Relaxed point defects in Al2Hf5N3 (R-3m)

Each is one defect in a periodic cell, named by the atoms that it adds and removes. Nearby atoms may have rearranged, and its site needn't be the most stable one. Unless it was free, the lattice is the bulk crystal's, which may come from another functional.

One Al vacancy (Al17Hf45N27), relaxed in r2SCAN:
89
Lattice="-3.1755 3.6667 16.9414 -7.9387 -4.5834 16.9414 -1.5877 -0.9167 33.8827" pbc="T T T"
Hf -3.179 -1.836 7.187
Hf -1.581 0.913 7.173
N -1.592 -0.919 8.46
Al -3.174 -1.833 12.045
Al -1.587 0.917 12.042
Hf -4.765 -2.751 14.305
Hf -3.176 0 14.306
N -6.355 -3.669 15.666
N -4.763 -0.918 15.662
N -1.588 -0.917 15.662
N -3.176 1.837 15.665
Hf -6.353 -1.837 16.949
Hf -3.175 -1.833 16.937
Hf -4.762 0.92 16.949
Hf -1.59 0.919 16.949
Hf -7.939 -4.583 16.969
N -4.78 -2.76 18.233
N -3.176 0.018 18.234
Hf -6.365 -3.675 19.608
Hf -4.765 -0.916 19.565
Hf -1.585 -0.915 19.565
Hf -3.174 1.849 19.603
Al -6.337 -1.797 21.841
Al -3.174 -1.833 21.833
Al -4.783 0.888 21.839
Hf -6.358 -3.671 24.116
Hf -7.94 -0.913 24.129
Hf -4.765 -0.915 24.14
Hf -1.586 -0.916 24.139
Hf -3.175 1.841 24.114
N -4.781 -2.76 25.394
N -7.939 -2.744 25.402
N -6.353 0.002 25.414
N -3.175 0.022 25.395
Hf -7.938 -4.583 26.671
Hf -6.35 -1.837 26.683
Hf -3.174 -1.832 26.686
Hf -4.759 0.92 26.683
Al -6.354 -3.668 28.984
Al -7.941 -0.917 28.987
Al -4.765 -0.914 28.984
Al -1.584 -0.914 28.985
Al -3.175 1.834 28.983
Hf -9.529 -1.833 31.248
Hf -6.351 -1.832 31.249
Hf -3.174 -1.833 31.245
Hf -4.763 0.916 31.248
Hf -7.942 -4.585 31.25
N -7.94 -2.75 32.602
N -4.763 -2.75 32.601
N -6.352 0.001 32.604
N -3.173 -0.002 32.606
Hf -6.352 -3.667 33.882
Hf -7.943 -0.916 33.891
Hf -4.76 -0.917 33.89
Hf -3.174 1.83 33.891
N -7.936 -4.582 35.165
N -9.519 -1.837 35.169
N -6.351 -1.837 35.166
N -3.184 -1.838 35.169
N -4.748 0.907 35.176
Hf -7.943 -2.747 36.523
Hf -4.759 -2.748 36.524
Hf -6.351 -0.002 36.506
Hf -3.161 -0.007 36.545
Al -9.504 -3.697 38.782
Al -6.351 -3.667 38.781
Al -7.9 -0.923 38.783
Al -4.798 -0.919 38.78
Hf -7.936 -2.753 41.071
Hf -6.351 -0.002 41.081
N -9.521 -1.836 42.344
N -4.744 0.906 42.336
N -7.936 -4.582 42.356
N -6.351 -1.836 42.356
Hf -9.528 -3.664 43.624
Hf -6.349 -3.666 43.633
Hf -7.941 -0.914 43.624
Hf -4.758 -0.915 43.624
Al -7.94 -2.753 45.928
Al -6.35 -0.003 45.925
Hf -9.527 -3.669 48.19
Hf -7.937 -0.918 48.19
N -9.527 -1.834 49.543
N -9.526 -3.658 52.11
N -7.942 -0.915 52.107
Hf -9.526 -1.839 53.464
Al -11.13 -2.716 55.723
Hf -11.113 -2.753 60.566
